Relaxed structures from a DFT study of these cases:
- dicarbonyl(cyclopentadienyl)(ethyl)ruthenium adsorbed on a full inhibitor layer of bis(dimethylamino)dimethylsilane (bound by SiMe2(NMe2)2 + H* → SiC4H12N* + C2H7N; 0.7 per nm²) on methylated amorphous SiO2 (a model of SiOCH), with 2.8 Si-CH3 and 1.4 OH per nm²
- the reaction O-H* + RuCpEt(CO)2 → O-RuEt(CO)2* + CpH (RuCpEt(CO)2 = dicarbonyl(cyclopentadienyl)(ethyl)ruthenium) at a full inhibitor layer of bis(dimethylamino)dimethylsilane (bound by SiMe2(NMe2)2 + H* → SiC4H12N* + C2H7N; 0.7 per nm²) on methylated amorphous SiO2 (a model of SiOCH), with 2.8 Si-CH3 and 1.4 OH per nm²
- the reaction O-H* + RuCpEt(CO)2 → O-Ru(C5H5)(CO)2* + C2H6 (RuCpEt(CO)2 = dicarbonyl(cyclopentadienyl)(ethyl)ruthenium) at a full inhibitor layer of bis(dimethylamino)dimethylsilane (bound by SiMe2(NMe2)2 + H* → SiC4H12N* + C2H7N; 0.7 per nm²) on methylated amorphous SiO2 (a model of SiOCH), with 2.8 Si-CH3 and 1.4 OH per nm²
- the reaction [C4H12NSi]* + RuCpEt(CO)2 → [C4H12NSi]Ru(C5H5)Et(CO)* + CO (RuCpEt(CO)2 = dicarbonyl(cyclopentadienyl)(ethyl)ruthenium) at a full inhibitor layer of bis(dimethylamino)dimethylsilane (bound by SiMe2(NMe2)2 + H* → SiC4H12N* + C2H7N; 0.7 per nm²) on methylated amorphous SiO2 (a model of SiOCH), with 2.8 Si-CH3 and 1.4 OH per nm²
- the reaction RuCpEt(CO)2 → Ru(C5H5)Et(CO)* + CO (RuCpEt(CO)2 = dicarbonyl(cyclopentadienyl)(ethyl)ruthenium) at a full inhibitor layer of bis(dimethylamino)dimethylsilane (bound by SiMe2(NMe2)2 + H* → SiC4H12N* + C2H7N; 0.7 per nm²) on methylated amorphous SiO2 (a model of SiOCH), with 2.8 Si-CH3 and 1.4 OH per nm²

They can include metastable forms and reference structures, such as a clean host or a free molecule. Learned potentials proposed many of the starting structures, and made any amorphous part.

A slab (C15H35NO58RuSi30), relaxed in r2SCAN+rVV10 with the first 34 atoms held:
140
Lattice="12.0481 0 0 -0.1842 12.0409 0 0 0 32.5" pbc="T T F"
H 6.495 8.504 6
H 1.397 2.37 6.221
H 5.891 4.253 6.189
H 11.44 11.547 6.236
O 0.269 11.591 6.618
O 0.771 2.226 6.933
O 8.161 3.645 7.092
H 10.633 4.226 7.212
Si 6.606 3.958 7.436
Si 6.571 8.685 7.449
Si 0.771 0.764 7.654
O 7.192 10.182 7.744
H 2.94 4.14 7.884
Si 9.444 3.98 8.027
O 5.941 2.668 8.148
O 7.549 7.546 8.092
O 5.076 8.57 8.086
O 2.237 0.405 8.21
O 6.488 5.182 8.481
O 9.145 0.083 8.704
O 11.695 0.874 8.784
O 9.067 5.368 8.81
O 3.884 10.753 8.875
O 9.703 2.679 8.951
Si 7.654 6.183 8.968
Si 7.948 10.878 9.001
Si 3.326 0.06 9.347
Si 10.2 1.178 9.301
Si 4.285 9.267 9.312
O 8.806 9.659 9.647
O 2.968 8.441 9.835
O 6.863 11.426 10.101
O 5.329 9.28 10.562
O 2.308 11.819 10.685
Si 3.025 4.285 9.319
O 3.051 5.882 9.439
O 4.473 1.16 9.663
Si 5.365 2.513 9.661
O 4.382 3.738 9.995
O 1.81 3.557 10.111
O 7.327 6.391 10.543
Si 2.865 7.01 10.545
O 6.543 2.645 10.769
O 10.35 1.1 10.904
O 1.401 6.754 11.199
Si 9.182 9.482 11.214
O 11.758 3.274 11.544
O 10.657 10.014 11.528
Si 1.326 3.286 11.635
O 4.126 7.031 11.579
O 9.057 3.201 11.717
O 9.011 7.957 11.655
Si 7.091 11.501 11.726
Si 10.458 2.385 11.897
Si 4.991 8.383 11.914
O 7.919 0.894 12.044
Si 7.618 2.48 11.969
Si 7.714 7.036 11.975
Si 1.965 0.261 12.124
O 8.154 10.358 12.102
O 1.954 1.894 12.214
O 0.282 11.796 12.355
O 6.42 7.913 12.508
O 1.8 4.549 12.572
Si 1.193 6.069 12.652
Si 11.368 10.609 12.848
O 5.883 11.309 12.798
O 4.04 9.231 12.917
O 8.143 6.031 13.151
O 2.677 11.544 13.234
O 11.744 5.972 13.254
O 10.689 1.886 13.407
O 7.132 2.91 13.451
O 0.13 9.342 13.456
O 1.916 7.16 13.634
O 10.324 11.3 13.895
Si 3.3 10.238 13.958
H 9.957 8.345 14.122
H 8.3 8.906 14.14
Si 1.07 8.373 14.357
Si 10.214 0.768 14.471
Si 5.837 11.454 14.454
Si 8.547 6.485 14.704
C 9.01 8.273 14.658
O 6.04 0.989 14.827
O 8.647 1.044 14.761
Si 7.317 2.007 14.813
H 4.699 5.436 14.805
Si 11.531 6.041 14.901
H 4.867 8.105 14.906
O 2.237 9.389 14.865
O 4.418 10.823 14.954
O 9.969 5.774 15.159
H 8.097 10.676 15.2
H 1.462 1.822 15.326
O 0.069 7.55 15.354
H 0.063 3.755 15.524
H 1.512 4.779 15.538
H 6.821 9.496 15.527
C 7.059 10.557 15.483
H 3.043 1.076 15.583
C 4.465 6.044 15.667
O 7.397 5.986 15.667
C 4.597 7.465 15.727
H 9.176 8.674 15.659
O 11.054 0.989 15.817
C 0.448 4.744 15.783
C 2.103 1.35 16.071
C 7.337 3.005 16.34
H 6.425 3.597 16.423
H 8.173 3.705 16.361
H 11.212 9.919 16.514
H 6.932 10.964 16.492
N 1.457 0.164 16.614
H 2.337 2.102 16.846
H 0.347 4.874 16.863
C 4.103 5.571 16.94
H 3.081 11.212 16.986
Si 11.838 0.257 17.062
Ru 6.139 6.626 17.134
C 4.291 7.87 17.056
H 7.403 2.337 17.202
H 3.944 4.539 17.214
C 10.974 10.593 17.341
H 4.279 8.889 17.413
H 9.885 10.64 17.426
C 2.155 11.47 17.507
C 4.018 6.703 17.826
C 7.198 7.995 17.792
H 1.682 10.54 17.828
H 11.902 2.366 18.343
O 7.799 8.857 18.259
H 11.344 10.138 18.262
H 2.613 0.006 18.407
C 11.553 1.35 18.544
C 6.84 5.506 18.455
H 10.492 1.411 18.797
H 3.731 6.676 18.865
O 7.17 4.83 19.321
H 0.037 0.981 19.424

A slab (C17H41NO58RuSi30), relaxed in r2SCAN+rVV10 with the first 34 atoms held:
148
Lattice="12.0481 0 0 -0.1842 12.0409 0 0 0 32.5" pbc="T T F"
H 6.495 8.504 6
H 1.397 2.37 6.221
H 5.891 4.253 6.189
H 11.44 11.547 6.236
O 0.269 11.591 6.618
O 0.771 2.226 6.933
O 8.161 3.645 7.092
H 10.633 4.226 7.212
Si 6.606 3.958 7.436
Si 6.571 8.685 7.449
Si 0.771 0.764 7.654
O 7.192 10.182 7.744
H 2.94 4.14 7.884
Si 9.444 3.98 8.027
O 5.941 2.668 8.148
O 7.549 7.546 8.092
O 5.076 8.57 8.086
O 2.237 0.405 8.21
O 6.488 5.182 8.481
O 9.145 0.083 8.704
O 11.695 0.874 8.784
O 9.067 5.368 8.81
O 3.884 10.753 8.875
O 9.703 2.679 8.951
Si 7.654 6.183 8.968
Si 7.948 10.878 9.001
Si 3.326 0.06 9.347
Si 10.2 1.178 9.301
Si 4.285 9.267 9.312
O 8.806 9.659 9.647
O 2.968 8.441 9.835
O 6.863 11.426 10.101
O 5.329 9.28 10.562
O 2.308 11.819 10.685
Si 2.99 4.298 9.336
O 2.879 5.878 9.575
O 4.466 1.176 9.67
Si 5.366 2.526 9.673
O 4.39 3.775 9.943
O 1.805 3.52 10.129
O 7.285 6.459 10.513
Si 2.818 7.057 10.65
O 6.527 2.646 10.833
O 10.329 1.068 10.898
Si 9.216 9.458 11.206
O 11.709 3.262 11.523
O 1.433 6.895 11.493
O 10.719 9.942 11.461
Si 1.278 3.297 11.643
O 4.138 7.059 11.603
O 9.005 7.945 11.706
Si 7.116 11.46 11.714
Si 10.474 2.307 11.925
O 9.057 3.146 11.873
Si 7.64 7.102 11.947
Si 4.966 8.434 11.931
O 7.944 0.849 12.032
Si 7.591 2.409 12.047
Si 2.007 0.287 12.133
O 8.226 10.367 12.091
O 1.928 1.919 12.229
O 0.336 11.77 12.306
O 6.418 8.029 12.498
O 1.671 4.563 12.605
O 4.609 3.981 12.672
O 3.942 9.296 12.834
Si 11.497 10.513 12.753
O 5.907 11.26 12.767
Si 1.186 6.091 12.896
O 7.893 5.968 13.046
C 5.083 4.892 13.143
O 0.378 9.267 13.215
O 2.753 11.662 13.276
O 10.818 1.753 13.388
O 7.155 2.718 13.586
H 9.328 4.023 13.623
O 11.76 6.049 13.571
O 10.488 11.134 13.875
O 1.958 7.081 13.983
Si 3.37 10.318 13.956
H 2.931 3.09 14.184
Si 1.16 8.497 14.411
Si 6.008 11.221 14.435
Si 10.408 0.607 14.456
O 9.304 4.389 14.518
Si 8.526 5.831 14.537
O 9.64 7.02 14.737
H 7.082 9.071 14.682
O 8.843 0.857 14.75
H 8.304 10.34 14.781
Si 7.503 1.778 14.915
O 2.282 9.542 14.888
O 4.55 10.735 14.947
O 6.299 0.698 14.987
Si 11.187 6.631 15.026
O 5.105 7.719 15.116
C 7.29 10.069 15.063
C 2.982 3.469 15.188
C 4.35 6.878 15.377
O 0 7.986 15.412
H 5.153 3.73 15.516
O 11.292 0.837 15.769
H 0.836 3.53 15.793
H 6.46 5.406 15.843
Ru 3.043 5.694 15.823
C 4.149 3.799 15.901
H 1.905 0.97 15.964
C 7.392 5.951 15.973
C 1.87 3.687 16.063
H 7.148 6.994 16.168
H 7.221 10.031 16.154
H 10.936 4.515 16.3
C 7.625 2.64 16.532
C 11.261 5.533 16.506
H 2.869 11.782 16.507
H 8.54 3.226 16.594
C 2.196 0.348 16.811
H 6.779 3.274 16.782
H 7.91 5.554 16.849
H 2.466 8.161 16.751
H 10.266 10.018 16.896
H 0.201 5.524 16.952
C 3.773 4.25 17.218
H 10.572 5.967 17.239
N 0.909 11.528 17.208
Si 11.562 0.159 17.253
H 7.67 1.845 17.282
C 2.346 4.115 17.312
C 2.506 7.192 17.25
H 9.118 11.258 17.418
H 2.536 1.016 17.619
H 1.488 6.97 17.585
C 10.126 10.864 17.574
H 2.181 9.989 17.817
H 4.445 4.51 18.021
H 4.456 7.553 18.147
H 0.052 2.362 18.213
H 1.749 4.379 18.172
C 1.313 10.539 18.191
H 10.384 2.008 18.425
H 0.515 9.814 18.364
C 11.386 1.571 18.457
C 3.433 7.315 18.451
H 10.174 10.492 18.6
H 3.473 6.395 19.039
H 3.1 8.109 19.13
H 1.597 10.983 19.159
H 11.581 1.252 19.484

A slab (C16H41NO57RuSi30), relaxed in r2SCAN+rVV10 with the first 34 atoms held:
146
Lattice="12.0481 0 0 -0.1842 12.0409 0 0 0 32.5" pbc="T T F"
H 6.495 8.504 6
H 1.397 2.37 6.221
H 5.891 4.253 6.189
H 11.44 11.547 6.236
O 0.269 11.591 6.618
O 0.771 2.226 6.933
O 8.161 3.645 7.092
H 10.633 4.226 7.212
Si 6.606 3.958 7.436
Si 6.571 8.685 7.449
Si 0.771 0.764 7.654
O 7.192 10.182 7.744
H 2.94 4.14 7.884
Si 9.444 3.98 8.027
O 5.941 2.668 8.148
O 7.549 7.546 8.092
O 5.076 8.57 8.086
O 2.237 0.405 8.21
O 6.488 5.182 8.481
O 9.145 0.083 8.704
O 11.695 0.874 8.784
O 9.067 5.368 8.81
O 3.884 10.753 8.875
O 9.703 2.679 8.951
Si 7.654 6.183 8.968
Si 7.948 10.878 9.001
Si 3.326 0.06 9.347
Si 10.2 1.178 9.301
Si 4.285 9.267 9.312
O 8.806 9.659 9.647
O 2.968 8.441 9.835
O 6.863 11.426 10.101
O 5.329 9.28 10.562
O 2.308 11.819 10.685
Si 2.988 4.287 9.333
O 2.9 5.869 9.563
O 4.469 1.171 9.664
Si 5.361 2.524 9.674
O 4.368 3.755 9.986
O 1.777 3.504 10.08
O 7.301 6.438 10.525
Si 2.831 7.051 10.632
O 6.511 2.651 10.839
O 10.308 1.066 10.9
Si 9.204 9.449 11.211
O 1.416 6.919 11.421
O 11.68 3.258 11.487
O 10.708 9.924 11.473
Si 1.246 3.287 11.593
O 4.137 7.05 11.606
O 8.994 7.937 11.725
Si 7.108 11.459 11.714
Si 10.453 2.309 11.923
O 9.036 3.148 11.888
Si 4.953 8.435 11.925
O 7.93 0.851 12.034
Si 7.625 7.098 11.963
Si 1.985 0.284 12.126
Si 7.569 2.409 12.053
O 8.217 10.366 12.092
O 1.903 1.92 12.199
O 0.308 11.778 12.273
O 1.642 4.575 12.519
O 6.411 8.046 12.478
Si 1.156 6.102 12.803
O 3.921 9.304 12.814
Si 11.485 10.522 12.752
O 5.893 11.264 12.76
O 7.815 6.002 13.121
O 0.391 9.298 13.223
O 2.7 11.644 13.288
O 10.823 1.77 13.387
H 3.682 3.388 13.423
O 11.714 6.09 13.429
O 7.109 2.721 13.581
H 9.235 4.017 13.646
O 1.935 7.057 13.916
O 10.478 11.152 13.871
Si 3.35 10.305 13.955
Si 1.161 8.474 14.39
Si 5.993 11.224 14.428
Si 10.393 0.626 14.452
C 3.575 3.579 14.475
O 9.219 4.372 14.545
Si 8.495 5.839 14.596
H 7.16 9.108 14.599
O 8.827 0.887 14.727
O 9.666 6.971 14.78
H 8.301 10.43 14.831
Si 7.475 1.788 14.915
H 1.4 3.235 14.88
Si 11.224 6.57 14.948
O 2.305 9.479 14.901
O 4.533 10.736 14.935
O 6.283 0.697 14.988
H 5.63 4.125 15.045
O 5.262 7.788 14.971
C 7.293 10.089 15.048
C 4.488 6.94 15.143
C 2.384 3.475 15.257
C 4.61 3.97 15.352
O 0.001 7.939 15.375
Ru 3.265 5.651 15.481
O 11.259 0.845 15.78
H 11.29 4.306 15.932
H 6.501 5.549 16.119
C 7.465 6.046 16.103
H 7.177 9.982 16.13
H 1.905 0.983 16.21
C 11.532 5.316 16.259
H 7.294 7.11 16.269
C 7.604 2.638 16.538
H 8.528 3.207 16.611
C 2.686 3.739 16.604
H 0.525 5.36 16.576
H 2.797 11.666 16.551
C 4.073 4.103 16.687
H 6.763 3.281 16.781
H 10.113 10.011 16.792
C 2.146 0.212 16.943
H 8.06 5.67 16.94
H 1.845 7.457 16.862
H 10.914 5.551 17.131
Si 11.495 0.092 17.237
C 2.674 6.811 17.171
N 0.81 11.397 17.179
H 7.629 1.837 17.283
H 4.09 8.465 17.272
H 1.986 3.725 17.425
H 9.016 11.271 17.367
H 1.966 9.697 17.544
C 10.009 10.835 17.503
H 4.625 4.305 17.593
H 2.501 0.713 17.859
H 2.243 6.096 17.881
C 3.733 7.636 17.887
C 1.139 10.246 18
H 4.605 7.029 18.147
H 0.289 9.567 18.073
H 0.037 2.258 18.261
C 11.366 1.467 18.488
H 10.371 1.919 18.482
H 10.047 10.42 18.512
H 3.347 8.064 18.82
H 1.452 10.523 19.02
H 11.568 1.111 19.501

A slab (C8H31NO56Si30), relaxed in r2SCAN+rVV10 with the first 34 atoms held:
126
Lattice="12.0481 0 0 -0.1842 12.0409 0 0 0 27.5" pbc="T T F"
H 6.495 8.504 6
H 1.397 2.37 6.221
H 5.891 4.253 6.189
H 11.44 11.547 6.235
O 0.269 11.591 6.618
O 0.771 2.226 6.933
O 8.161 3.645 7.092
H 10.633 4.226 7.212
Si 6.606 3.958 7.436
Si 6.571 8.685 7.449
Si 0.771 0.764 7.654
O 7.192 10.182 7.743
H 2.94 4.14 7.884
Si 9.444 3.98 8.027
O 5.941 2.668 8.148
O 7.549 7.546 8.092
O 5.076 8.57 8.086
O 2.237 0.405 8.21
O 6.488 5.182 8.481
O 9.145 0.083 8.704
O 11.695 0.874 8.784
O 9.067 5.368 8.81
O 3.884 10.753 8.875
O 9.703 2.679 8.951
Si 7.654 6.183 8.968
Si 7.948 10.878 9
Si 3.326 0.06 9.347
Si 10.2 1.178 9.301
Si 4.285 9.267 9.312
O 8.806 9.659 9.647
O 2.968 8.441 9.835
O 6.863 11.426 10.101
O 5.329 9.28 10.562
O 2.308 11.819 10.685
Si 3.018 4.299 9.33
O 3.014 5.894 9.469
O 4.472 1.164 9.661
Si 5.367 2.514 9.671
O 4.387 3.747 9.989
O 1.805 3.599 10.15
O 7.304 6.463 10.516
Si 2.848 7.024 10.58
O 6.532 2.622 10.817
O 10.324 1.087 10.902
Si 9.2 9.48 11.213
O 1.405 6.792 11.288
O 11.726 3.264 11.529
O 10.677 10.028 11.482
O 4.132 7.034 11.586
Si 1.297 3.316 11.664
O 9.018 7.966 11.719
Si 7.093 11.468 11.715
Si 10.463 2.341 11.917
O 9.037 3.162 11.854
Si 4.968 8.402 11.918
Si 7.582 2.412 12.039
Si 7.673 7.09 11.951
Si 2.002 0.296 12.131
O 7.938 0.846 12.066
O 8.172 10.348 12.097
O 1.965 1.93 12.213
O 0.311 11.838 12.328
O 6.408 7.963 12.517
O 1.682 4.574 12.643
O 5.863 11.272 12.744
Si 1.154 6.121 12.751
Si 11.43 10.613 12.785
O 3.978 9.251 12.87
O 7.999 5.96 13.034
O 0.276 9.365 13.287
O 2.733 11.617 13.26
O 10.75 1.833 13.406
O 11.695 6.127 13.357
O 7.092 2.754 13.548
O 1.928 7.172 13.738
H 9.231 3.887 13.77
O 10.399 11.25 13.88
Si 3.354 10.283 13.956
Si 1.133 8.48 14.341
Si 5.967 11.247 14.41
Si 10.347 0.715 14.503
O 9.168 4.288 14.647
Si 8.496 5.778 14.576
H 7.074 9.114 14.683
H 8.278 10.395 14.735
O 6.241 0.725 14.937
O 8.798 1.012 14.865
Si 7.397 1.861 14.919
Si 11.292 6.488 14.933
O 9.702 6.821 14.948
O 2.265 9.498 14.882
O 4.529 10.721 14.949
C 7.272 10.124 15.046
H 6.224 5.473 15.433
O 0.058 7.857 15.378
H 11.475 4.165 15.741
C 7.093 6.063 15.727
H 6.809 7.117 15.694
O 11.291 0.913 15.767
H 2.854 0.81 15.97
H 0.862 5.13 16.14
C 11.82 5.143 16.073
H 7.227 10.113 16.138
C 7.237 2.774 16.502
H 6.338 3.391 16.517
H 8.1 3.394 16.725
H 2.071 11.363 16.724
H 2.065 2.992 16.848
H 7.349 5.82 16.758
H 0.117 10.224 16.823
C 2.52 0.361 16.917
H 11.434 5.326 17.079
Si 11.836 0.571 17.295
H 7.13 2.023 17.288
H 10.498 10.441 17.319
N 1.405 1.086 17.501
C 11.522 10.772 17.514
H 3.38 0.364 17.598
C 1.75 2.469 17.764
H 10.642 2.559 18.175
H 0.904 3.011 18.187
H 9.704 1.088 18.382
C 10.713 1.504 18.448
H 2.58 2.528 18.478
H 11.79 10.466 18.527
H 11.037 1.439 19.488

A slab (C17H41NO58RuSi30), relaxed in r2SCAN+rVV10 with the first 34 atoms held:
148
Lattice="12.0481 0 0 -0.1842 12.0409 0 0 0 32.5" pbc="T T F"
H 6.495 8.504 6
H 1.397 2.37 6.221
H 5.891 4.253 6.189
H 11.44 11.547 6.236
O 0.269 11.591 6.618
O 0.771 2.226 6.933
O 8.161 3.645 7.092
H 10.633 4.226 7.212
Si 6.606 3.958 7.436
Si 6.571 8.685 7.449
Si 0.771 0.764 7.654
O 7.192 10.182 7.744
H 2.94 4.14 7.884
Si 9.444 3.98 8.027
O 5.941 2.668 8.148
O 7.549 7.546 8.092
O 5.076 8.57 8.086
O 2.237 0.405 8.21
O 6.488 5.182 8.481
O 9.145 0.083 8.704
O 11.695 0.874 8.784
O 9.067 5.368 8.81
O 3.884 10.753 8.875
O 9.703 2.679 8.951
Si 7.654 6.183 8.968
Si 7.948 10.878 9.001
Si 3.326 0.06 9.347
Si 10.2 1.178 9.301
Si 4.285 9.267 9.312
O 8.806 9.659 9.647
O 2.968 8.441 9.835
O 6.863 11.426 10.101
O 5.329 9.28 10.562
O 2.308 11.819 10.685
Si 3.016 4.298 9.33
O 3.011 5.893 9.464
O 4.472 1.164 9.662
Si 5.367 2.515 9.67
O 4.385 3.747 9.989
O 1.804 3.596 10.15
O 7.306 6.463 10.516
Si 2.848 7.022 10.577
O 6.535 2.627 10.809
O 10.323 1.087 10.903
Si 9.199 9.484 11.215
O 1.404 6.789 11.283
O 11.726 3.258 11.536
O 10.673 10.037 11.491
O 4.135 7.029 11.579
Si 1.297 3.313 11.665
O 9.02 7.969 11.719
Si 7.09 11.47 11.715
Si 10.463 2.336 11.925
O 9.038 3.159 11.865
Si 4.972 8.395 11.914
Si 7.578 2.414 12.036
Si 7.677 7.09 11.952
Si 2.003 0.295 12.131
O 7.934 0.849 12.06
O 8.168 10.349 12.099
O 1.969 1.929 12.217
O 0.311 11.841 12.334
O 6.41 7.963 12.516
O 1.68 4.572 12.643
Si 1.151 6.119 12.746
O 5.859 11.277 12.746
Si 11.428 10.619 12.795
O 3.982 9.246 12.862
O 8.001 5.962 13.035
O 0.275 9.369 13.294
O 2.733 11.61 13.257
O 10.755 1.83 13.417
O 11.692 6.133 13.353
O 7.07 2.76 13.537
O 1.929 7.168 13.73
H 9.217 3.899 13.756
Si 3.358 10.275 13.946
O 10.405 11.256 13.898
Si 1.137 8.474 14.336
Si 5.96 11.259 14.411
Si 10.32 0.721 14.511
O 9.161 4.289 14.638
Si 8.493 5.782 14.58
H 7.062 9.127 14.691
O 8.762 1.007 14.832
H 8.271 10.402 14.751
O 6.211 0.738 14.936
Si 7.371 1.871 14.912
Si 11.292 6.489 14.932
O 9.704 6.824 14.948
O 2.276 9.483 14.873
O 4.524 10.719 14.947
C 7.262 10.136 15.054
H 6.217 5.5 15.434
O 0.063 7.858 15.378
H 1.694 0.97 15.542
H 11.421 4.176 15.742
C 7.096 6.074 15.732
H 6.827 7.132 15.712
O 11.21 0.933 15.818
H 0.865 5.085 16.077
C 11.821 5.139 16.06
H 7.207 10.123 16.146
H 1.586 11.351 16.186
C 1.959 0.357 16.412
C 7.233 2.787 16.493
H 6.346 3.42 16.513
H 3.024 0.481 16.621
H 8.108 3.391 16.713
H 11.386 10.047 16.672
H 7.347 5.819 16.762
H 0.97 2.743 16.864
H 9.756 10.614 16.996
H 11.488 5.335 17.082
H 3.532 10.207 17.249
H 7.115 2.042 17.283
Si 11.481 0.393 17.372
C 10.791 10.653 17.356
N 1.173 0.765 17.598
H 1.132 9.002 17.594
C 1.352 2.226 17.75
H 2.412 2.454 17.861
H 10.492 2.502 18.151
C 3.052 10.01 18.195
H 9.371 1.152 18.258
H 10.832 10.197 18.343
C 10.406 1.454 18.443
C 1.762 9.404 18.371
H 0.829 2.584 18.633
Ru 1.628 11.509 19.321
H 3.709 1.334 19.377
H 10.589 1.367 19.512
C 3.586 10.304 19.459
H 4.53 10.794 19.646
C 1.516 9.344 19.766
C 2.905 1.138 20.098
H 2.276 2.029 20.121
H 0.642 8.925 20.241
C 0.296 11.984 20.448
C 2.636 9.921 20.455
O 11.728 0.182 21.263
H 4.204 0.112 21.529
C 3.489 0.935 21.489
H 2.767 9.981 21.523
H 4.017 1.832 21.834
H 2.706 0.718 22.219
O 8.486 2.948 24.263
C 8.867 3.623 25.079

A slab (C16H41NO57RuSi30), relaxed in r2SCAN+rVV10 with the first 34 atoms held:
146
Lattice="12.0481 0 0 -0.1842 12.0409 0 0 0 32.5" pbc="T T F"
H 6.495 8.504 6
H 1.397 2.37 6.221
H 5.891 4.253 6.189
H 11.44 11.547 6.236
O 0.269 11.591 6.618
O 0.771 2.226 6.933
O 8.161 3.645 7.092
H 10.633 4.226 7.212
Si 6.606 3.958 7.436
Si 6.571 8.685 7.449
Si 0.771 0.764 7.654
O 7.192 10.182 7.744
H 2.94 4.14 7.884
Si 9.444 3.98 8.027
O 5.941 2.668 8.148
O 7.549 7.546 8.092
O 5.076 8.57 8.086
O 2.237 0.405 8.21
O 6.488 5.182 8.481
O 9.145 0.083 8.704
O 11.695 0.874 8.784
O 9.067 5.368 8.81
O 3.884 10.753 8.875
O 9.703 2.679 8.951
Si 7.654 6.183 8.968
Si 7.948 10.878 9.001
Si 3.326 0.06 9.347
Si 10.2 1.178 9.301
Si 4.285 9.267 9.312
O 8.806 9.659 9.647
O 2.968 8.441 9.835
O 6.863 11.426 10.101
O 5.329 9.28 10.562
O 2.308 11.819 10.685
Si 3.015 4.298 9.33
O 3.009 5.893 9.464
O 4.472 1.164 9.662
Si 5.366 2.515 9.67
O 4.384 3.747 9.989
O 1.803 3.597 10.15
O 7.307 6.463 10.516
Si 2.847 7.022 10.577
O 6.533 2.626 10.811
O 10.322 1.088 10.904
Si 9.199 9.484 11.216
O 1.402 6.79 11.283
O 11.725 3.258 11.533
O 10.671 10.041 11.494
O 4.135 7.027 11.578
Si 1.295 3.314 11.664
O 9.02 7.969 11.719
Si 7.09 11.47 11.715
Si 10.461 2.338 11.924
O 9.035 3.16 11.863
Si 4.972 8.394 11.912
Si 7.576 2.414 12.038
Si 7.678 7.089 11.952
Si 2.003 0.296 12.131
O 7.933 0.848 12.064
O 8.167 10.349 12.099
O 1.969 1.931 12.216
O 0.31 11.845 12.335
O 6.41 7.961 12.515
O 1.675 4.574 12.643
Si 1.146 6.121 12.746
O 5.858 11.274 12.743
Si 11.425 10.624 12.797
O 3.98 9.243 12.86
O 8.003 5.961 13.035
O 0.274 9.375 13.295
O 2.734 11.609 13.255
O 10.75 1.836 13.417
O 11.687 6.136 13.353
O 7.07 2.761 13.539
O 1.924 7.17 13.731
H 9.217 3.895 13.771
Si 3.358 10.273 13.943
O 10.403 11.264 13.9
Si 1.133 8.477 14.336
Si 5.962 11.254 14.408
Si 10.32 0.729 14.516
Si 8.489 5.784 14.583
O 9.154 4.289 14.651
H 7.073 9.126 14.682
O 8.763 1.017 14.843
H 8.275 10.406 14.752
O 6.212 0.734 14.931
Si 7.366 1.873 14.916
Si 11.287 6.494 14.932
O 9.699 6.826 14.949
O 2.276 9.482 14.871
O 4.526 10.714 14.944
C 7.266 10.134 15.051
H 6.212 5.498 15.432
O 0.057 7.864 15.377
H 1.697 0.969 15.468
H 11.424 4.182 15.745
C 7.086 6.078 15.729
H 6.813 7.134 15.7
O 11.219 0.944 15.815
H 0.866 5.097 16.073
C 11.822 5.147 16.06
H 7.209 10.116 16.143
H 1.598 11.363 16.144
C 1.983 0.373 16.342
H 3.054 0.494 16.519
C 7.2 2.784 16.497
H 6.3 3.399 16.509
H 8.061 3.405 16.727
H 11.407 10.079 16.708
H 1 2.771 16.774
H 7.336 5.831 16.761
H 11.493 5.343 17.083
H 9.793 10.659 17.085
H 3.59 10.226 17.211
H 7.088 2.036 17.286
Si 11.534 0.437 17.371
C 10.842 10.698 17.405
N 1.233 0.809 17.54
H 1.164 9.086 17.592
C 1.42 2.272 17.653
H 2.484 2.499 17.71
H 10.594 2.567 18.158
C 3.113 10.052 18.163
H 9.446 1.24 18.268
C 10.488 1.52 18.449
C 1.811 9.478 18.36
H 10.917 10.258 18.398
H 0.937 2.65 18.551
H 3.904 1.346 19.167
Ru 1.745 11.6 19.273
C 3.663 10.347 19.422
H 10.676 1.429 19.517
H 4.618 10.817 19.598
C 1.576 9.434 19.756
C 3.115 1.22 19.922
H 2.524 2.137 19.917
H 0.697 9.038 20.242
C 0.667 0.123 20.441
C 2.714 9.996 20.428
O 11.962 0.424 21.279
C 3.732 1.068 21.305
H 4.398 0.206 21.38
H 2.856 10.065 21.495
H 4.321 1.951 21.579
H 2.961 0.943 22.069
